Relaxed surfaces of Si42P6Zn6Cd (P-31m)

Miller indices refer to the conventional cell with roughly a = 6.7 Å, c = 30.2 Å. A slab's termination, or an adsorbate's site, needn't be the most stable one. Unless it was free, the lattice is the bulk crystal's, which may come from another functional.

A (20-23) slab (4 Cd, 24 P, 168 Si and 24 Zn atoms), relaxed in r2SCAN+rVV10 with the first 82 atoms held:
220
Lattice="6.7295 0 0 3.3647 62.6051 0 0 0 25.6091" pbc="T T F"
Si 3.365 33.949 10.8
Si 4.486 27.407 10.921
Si 5.608 61.98 10.86
Si 5.608 6.666 10.958
Si 5.607 20.865 11.041
Si 7.851 34.687 11.014
Si 6.729 55.439 10.981
Si 6.729 0.113 11.075
Si 2.243 28.145 11.135
Si 7.851 48.886 11.098
Si 4.486 56.177 11.196
Zn 6.729 14.925 11.337
Si 3.365 21.605 11.256
Si 5.608 49.636 11.316
P 4.487 15.128 11.397
Cd 6.729 43.292 11.494
P 5.607 8.85 11.592
Si 6.729 2.374 11.733
Zn 3.365 9.054 11.652
Si 7.851 36.947 11.672
Si 2.243 30.407 11.793
Si 4.487 3.113 11.947
Si 3.365 23.865 11.914
Si 5.608 37.698 11.89
Si 4.486 58.438 11.853
Si 4.486 17.312 12.031
Si 6.729 31.145 12.008
Si 5.608 51.897 11.974
Si 7.851 24.603 12.128
Si 8.973 59.177 12.068
Si 2.243 18.063 12.249
Zn 6.729 45.882 12.248
Si 3.365 52.635 12.189
P 4.485 46.16 12.328
P 5.607 39.881 12.527
Si 4.486 5.374 12.605
Zn 3.365 40.085 12.585
Si 6.729 33.406 12.665
Si 8.973 61.438 12.726
Si 2.243 6.124 12.823
Si 7.851 26.865 12.786
Si 3.365 54.896 12.846
Si 2.243 20.323 12.906
Si 4.486 34.144 12.881
Si 6.729 62.176 12.94
Si 5.608 27.603 13.001
Si 4.486 48.343 12.964
Si 6.729 21.061 13.121
Si 7.851 55.635 13.061
Zn 3.365 14.382 13.202
Si 8.973 49.094 13.182
P 1.122 14.586 13.26
P 2.244 8.308 13.458
Zn 6.729 8.585 13.539
Si 4.486 36.405 13.538
Si 3.365 1.832 13.598
Si 5.608 29.864 13.658
Si 7.851 57.896 13.719
Si 1.121 2.571 13.812
Si 6.729 23.322 13.779
Si 2.243 37.155 13.756
Si 8.972 51.354 13.839
Si 1.122 16.77 13.896
Si 3.365 30.602 13.873
Si 5.608 58.634 13.933
Si 4.486 24.061 13.994
Si 5.608 17.52 14.114
Zn 3.365 45.414 14.135
Si 6.729 52.093 14.054
P 7.852 45.617 14.195
Cd 6.729 11.176 14.292
P 2.243 39.339 14.39
Si 1.122 4.831 14.47
Si 3.365 32.863 14.531
Zn 6.729 39.542 14.45
Si 5.608 60.895 14.591
Si 5.608 5.581 14.688
Si 4.486 26.322 14.651
Si 7.851 33.602 14.745
Si 6.729 54.354 14.712
Si 5.608 19.78 14.772
Si 3.365 61.634 14.806
P 4.451 16.866 7.276
Si 4.304 27.542 7.307
Si 6.516 55.694 7.377
P 5.752 7.94 7.552
Si 5.314 21.123 7.59
Si 7.657 49.572 7.639
Si 0.84 0.901 7.727
Si 2.066 35.323 7.702
Si 2.459 31.387 7.884
Si 4.687 59.506 7.946
Si 4.572 4.017 8.02
Zn 6.447 16.32 8.041
Si 3.724 22.729 8.024
Si 2.651 29.001 8.033
Si 6.01 51.049 8.089
Si 4.852 57.133 8.102
Zn 4.138 9.352 8.209
Si 3.507 25.186 8.162
Si 7.999 37.432 8.191
Si 5.706 53.426 8.221
P 5.982 40.753 8.264
P 4.377 47.522 8.274
Si 4.407 18.872 8.377
Si 2.109 19.275 8.433
Si 6.598 2.875 8.455
Si 6.023 38.561 8.52
Zn 6.635 47.546 8.611
Si 7.105 32.041 8.731
Si 4.706 6.324 8.77
Si 8.066 25.599 8.841
Si 9.317 60.163 8.778
Si 6.819 34.383 8.872
Si 3.546 53.748 8.906
Si 9.013 62.512 8.92
Si 3.162 0.687 9.124
Si 7.714 27.85 9.115
Si 4.32 35.189 9.056
Si 2.144 21.469 9.213
Si 5.47 28.55 9.175
Zn 3.963 40.766 9.2
Si 4.479 49.556 9.197
Si 3.192 55.978 9.179
Zn 3.613 15.863 9.258
Si 6.621 22.071 9.327
Si 7.687 56.642 9.258
Si 2.579 7.087 9.443
Cd 5.39 11.727 9.362
Zn 6.661 8.993 9.464
P 1.271 15.749 9.543
Si 8.959 50.208 9.455
P 2.29 9.288 9.555
Si 3.479 2.915 9.832
Si 4.516 37.389 9.827
Si 5.523 30.825 9.912
Si 7.761 58.905 9.975
Si 1.251 3.639 10.128
Si 1.148 17.966 10.148
Si 6.63 24.288 10.075
Si 3.313 31.681 10.105
Si 2.317 38.258 10.07
Zn 3.481 46.712 10.235
Si 8.908 52.395 10.165
Si 5.552 59.732 10.171
Si 4.463 25.166 10.326
Si 5.602 18.636 10.414
P 7.878 46.723 10.406
Si 6.709 53.197 10.374
P 2.25 40.466 10.606
Zn 6.639 40.662 10.558
Si 1.116 5.877 10.757
Si 2.246 27.015 14.846
Si 7.847 47.819 14.759
Si 4.504 55.104 14.896
Si 3.403 20.61 15.004
Si 5.641 48.663 15.054
Zn 6.761 13.872 15.241
P 4.452 14.303 15.31
P 5.576 7.763 15.361
Si 2.121 29.257 15.439
Si 7.818 35.856 15.428
Si 6.786 1.274 15.502
Zn 3.259 7.869 15.53
Si 4.367 57.33 15.521
Si 4.541 2.013 15.657
Si 3.494 22.858 15.719
Si 5.545 36.587 15.66
Si 6.631 29.948 15.771
Si 5.744 50.917 15.796
Si 8.862 58 15.84
Si 4.545 16.527 15.905
Si 2.288 17.236 15.947
Si 7.923 23.374 15.881
Si 3.463 51.511 15.906
Si 7.523 25.638 16.041
Si 3.039 53.762 16.083
P 4.461 45.237 16.208
Si 4.512 4.244 16.323
P 5.543 38.807 16.265
Zn 6.804 45.47 16.327
Zn 3.241 38.914 16.439
Cd 8.172 42.802 16.407
Si 6.937 32.191 16.464
Si 4.31 47.467 16.544
Si 9.203 60.239 16.534
Si 2.314 5.082 16.557
Si 2.157 19.441 16.577
Si 4.514 32.984 16.639
Zn 2.708 13.995 16.677
Si 6.748 60.961 16.746
Si 5.448 26.183 16.812
Si 3.059 0.667 16.852
Si 6.593 19.797 16.891
Si 8.777 48.094 16.929
Si 7.689 54.276 16.873
Si 6.233 22.225 17.04
Zn 6.876 7.081 17.138
Si 3.543 29.974 17.107
Si 8.504 50.471 17.095
Si 2.631 36.215 17.175
Si 5.775 58.044 17.204
Si 7.387 16.223 17.258
Si 4.687 35.224 17.413
Si 0.866 3.511 17.537
P 2.39 7.106 17.505
Si 5.494 28.687 17.495
P 7.39 14.032 17.554
Si 4.638 23.823 17.602
Zn 2.649 45.203 17.589
Si 7.73 56.76 17.586
Si 0.967 1.195 17.726
Zn 7.188 38.375 17.69
Si 6.848 51.969 17.686
Si 5.637 17.635 17.843
Si 2.616 31.962 17.848
Si 5.933 4.98 17.997
Si 4.8 60.02 17.953
P 7.709 46.573 18.224
P 2.496 38.001 18.474

A (21-33) slab (5 Cd, 30 P, 210 Si and 30 Zn atoms), relaxed in r2SCAN+rVV10 with the first 107 atoms held:
275
Lattice="17.8045 0 0 -1.2717 30.7749 0 0 0 25.6113" pbc="T T F"
Zn 2.543 18.965 10.776
Si 12.294 22.314 10.791
Si 10.174 25.522 10.837
Si 7.207 1.164 10.93
Si 8.054 28.73 10.884
Si 5.087 4.372 10.977
Si 2.968 7.581 11.023
Si 0.424 21.55 10.959
Si 16.109 24.77 11.002
Si 13.989 27.979 11.049
Si 13.141 0.413 11.095
Si 11.022 3.621 11.142
Si 0.848 10.801 11.067
Si 8.902 6.83 11.188
Si 6.783 10.038 11.235
Zn 16.533 13.462 11.234
P 4.663 13.18 11.297
P 0.425 19.329 11.448
Zn 6.359 19.122 11.493
Si 16.109 22.471 11.508
Si 11.022 1.321 11.647
Si 13.989 25.679 11.555
Si 11.87 28.888 11.601
Si 8.902 4.53 11.694
Si 6.782 7.739 11.74
Si 4.239 21.708 11.676
Si 2.12 24.928 11.72
Si 16.957 0.571 11.813
Si 4.663 10.959 11.784
Si 0 28.137 11.766
Si 14.837 3.779 11.859
Si 12.717 6.988 11.905
Si 10.598 10.195 11.952
P 8.477 13.337 12.012
Zn 2.543 13.544 11.967
Zn 10.174 19.205 12.226
P 4.239 19.487 12.163
Si 2.12 22.629 12.225
Si 0 25.837 12.272
Si 15.685 29.045 12.318
Si 14.837 1.479 12.365
Si 12.717 4.688 12.411
Si 8.054 21.866 12.393
Si 5.934 25.086 12.437
Si 2.967 0.728 12.53
Si 10.598 7.896 12.458
Si 8.478 11.116 12.501
Si 3.815 28.295 12.483
Si 0.848 3.937 12.576
Si 16.533 7.145 12.623
Si 14.413 10.353 12.669
P 12.295 13.495 12.73
Zn 6.359 13.702 12.684
Cd 10.174 16.57 12.806
Zn 13.989 19.438 12.927
P 8.053 19.645 12.882
Si 5.935 22.787 12.942
Si 3.815 25.995 12.989
Si 1.696 29.203 13.035
Si 0.848 1.637 13.082
Si 16.533 4.845 13.128
Si 11.87 22.023 13.11
Si 6.783 0.886 13.247
Si 14.414 8.054 13.174
Si 12.293 11.274 13.218
Si 9.75 25.243 13.154
Si 7.63 28.452 13.2
Si 4.663 4.094 13.293
Si 2.543 7.303 13.339
Si 0.424 10.511 13.386
P 16.109 13.653 13.448
Zn 10.174 13.935 13.385
Zn 0 19.595 13.644
P 11.87 19.802 13.599
Si 9.75 22.944 13.66
Si 7.63 26.152 13.706
Si 4.663 1.794 13.799
Si 2.543 5.003 13.845
Si 15.685 22.181 13.827
Si 5.511 29.361 13.752
Si 0.424 8.212 13.891
Si 16.109 11.432 13.935
Si 13.566 25.401 13.871
Si 11.446 28.61 13.918
Si 10.598 1.044 13.964
Si 8.478 4.252 14.01
Si 6.359 7.461 14.057
Si 4.239 10.668 14.103
Zn 13.989 14.017 14.119
P 2.119 13.81 14.163
P 15.685 19.96 14.315
Zn 3.815 19.678 14.378
Si 13.565 23.102 14.377
Si 11.446 26.31 14.423
Si 8.478 1.952 14.516
Si 1.696 22.339 14.544
Si 9.326 29.518 14.469
Si 6.359 5.161 14.562
Si 4.239 8.369 14.609
Si -0.424 25.559 14.588
Si 15.261 28.768 14.635
Si 14.413 1.201 14.681
Si 12.294 4.41 14.727
Si 2.12 11.589 14.652
Si 10.174 7.617 14.774
Si 8.054 10.826 14.82
Zn 0 14.175 14.836
P 3.598 12.051 7.306
Si 5.756 9.19 7.418
P 16.558 18.694 7.478
Zn 0.917 18.438 7.805
Si 16.744 20.832 7.912
Si 14.603 21.725 7.899
Si 1.021 24.177 7.94
Si 14.653 30.747 7.901
Si 11.766 6.451 8.011
Si 12.701 24.979 8.027
Si 10.597 28.144 8.038
Si 9.846 0.603 8.113
Si 7.667 3.694 8.118
Cd 5.871 14.923 8.066
P 7.322 12.644 8.171
Si 14.782 24.03 8.228
Zn 5.027 17.35 8.27
Si 12.723 27.275 8.271
Si 10.666 30.439 8.333
Si 9.832 2.89 8.378
Si 7.901 5.955 8.414
Si 3.896 10.18 8.414
Si 2.959 20.84 8.378
P 3.023 18.582 8.493
Si 2.652 27.527 8.539
Si 6.782 21.126 8.559
Si 0.888 21.915 8.646
Si 6.051 7.288 8.661
Zn 1.941 12.57 8.682
Si -1.021 25.063 8.68
Si 16.562 27.371 8.717
Si 14.569 28.547 8.746
Si 13.894 0.764 8.794
Si 13.609 3.055 8.825
Si 9.354 9.509 8.758
Si 11.63 4.246 8.856
Si 9.73 7.228 8.916
Si 7.185 10.464 8.875
P 11.115 12.867 8.938
Zn 8.654 18.551 9.047
Zn 5.134 12.561 9.119
P 6.516 18.873 9.178
Si 4.736 21.969 9.348
Si 4.55 24.272 9.366
Si 8.577 24.5 9.422
Si 2.49 25.317 9.388
Si 0.668 28.41 9.444
Si 17.381 0.874 9.508
Si 3.514 3.47 9.486
Si 0.418 30.708 9.511
Si 17.52 3.192 9.554
Si 15.446 4.211 9.584
Si 1.409 6.637 9.556
Si 13.189 7.372 9.649
Si 17.075 9.867 9.62
Si 11.107 10.778 9.614
P 14.925 13.032 9.629
Zn 12.782 18.859 9.612
Si 15.35 6.52 9.687
Si 13.181 9.7 9.685
Zn 8.977 13.092 9.752
Si 10.461 21.346 9.762
Cd 16.273 15.839 9.899
Zn 16.684 18.502 9.902
P 10.607 19.115 9.868
Si 5.415 0.04 10.036
Si 8.335 22.224 10.016
Si 6.481 25.312 10.088
Si 6.228 27.606 10.055
Si 4.099 28.502 10.109
Si 3.449 1.234 10.212
Si 14.432 21.394 10.237
Si 1.51 4.408 10.292
Si 17.23 7.639 10.327
Si 15.061 10.893 10.325
Si 12.282 24.617 10.312
Si 10.174 27.814 10.339
Si 9.317 0.256 10.385
Si 7.205 3.484 10.438
Zn 12.79 13.278 10.452
Si 5.036 6.648 10.592
Si 2.973 9.866 10.552
P 0.864 13.041 10.559
P 14.624 19.161 10.742
P 5.724 13.979 14.869
Si 15.311 26.491 15.02
P 1.68 20.099 15.052
Si -0.43 23.274 15.06
Si 12.303 2.109 15.226
Zn 7.558 19.862 15.159
Si 13.143 29.656 15.174
Si 10.174 5.326 15.272
Si 8.066 8.523 15.3
Si 5.287 22.247 15.287
Si 3.118 25.501 15.284
Si 1.033 28.732 15.319
Si 0.366 1.131 15.399
Si 5.916 11.746 15.374
Si 16.248 4.638 15.502
Si 13.867 7.827 15.523
Si 16.205 2.325 15.575
Si 14.119 5.533 15.556
Si 12.013 10.916 15.596
P 9.741 14.025 15.743
Zn 3.664 14.638 15.709
Cd 4.075 17.301 15.713
Si 9.887 11.794 15.849
Zn 11.371 20.048 15.859
Si 7.167 23.439 15.926
Si 4.998 26.62 15.924
Zn 7.566 14.281 15.999
P 5.423 20.108 15.983
Si 9.241 22.362 15.997
Si 3.273 23.273 15.991
Si 7.159 25.767 15.963
Si 4.902 28.929 16.028
Si 4.239 1.491 16.103
Si 2.125 2.431 16.101
Si 1.134 26.503 16.055
Si -0.97 29.67 16.126
Si 2.828 29.947 16.057
Si 1.876 4.73 16.167
Si 0.053 7.823 16.223
Si 11.771 8.64 16.189
Si 15.798 8.868 16.245
Si 15.612 11.171 16.263
P 13.832 14.267 16.433
Zn 15.214 20.579 16.492
Zn 11.694 14.589 16.564
P 9.233 20.273 16.673
Si 13.163 22.676 16.736
Si 10.618 25.912 16.695
Si 7.726 1.601 16.817
Si 8.718 28.894 16.756
Si 6.739 30.085 16.786
Si 5.779 4.592 16.865
Si 3.786 5.769 16.895
Si 3.565 8.077 16.931
Zn 0.602 20.569 16.929
Si 10.994 23.631 16.854
Si 1.655 11.224 16.965
Si 14.297 25.852 16.951
Si -0.108 5.613 17.073
Si 13.566 12.013 17.052
P -0.479 14.558 17.118
Si -0.416 12.3 17.233
Si 16.452 22.959 17.198
Si 12.447 27.184 17.197
Si 10.516 30.25 17.233
Si 9.682 2.701 17.278
Si 7.625 5.865 17.34
Zn 15.321 15.79 17.342
Si 5.566 9.11 17.384
P 13.026 20.496 17.44
Si 11.774 1.762 17.498
Cd 14.477 18.217 17.546
Si 12.681 29.446 17.493
Si 9.751 4.996 17.574
Si 7.647 8.16 17.584
Si 8.582 26.689 17.6
Si 5.695 2.393 17.71
Si 1.522 8.963 17.671
Si 5.745 11.415 17.713
Si 3.604 12.308 17.7
Zn 1.626 14.702 17.806
P 3.79 14.446 18.134
Si 14.592 23.949 18.193
P 16.75 21.089 18.306
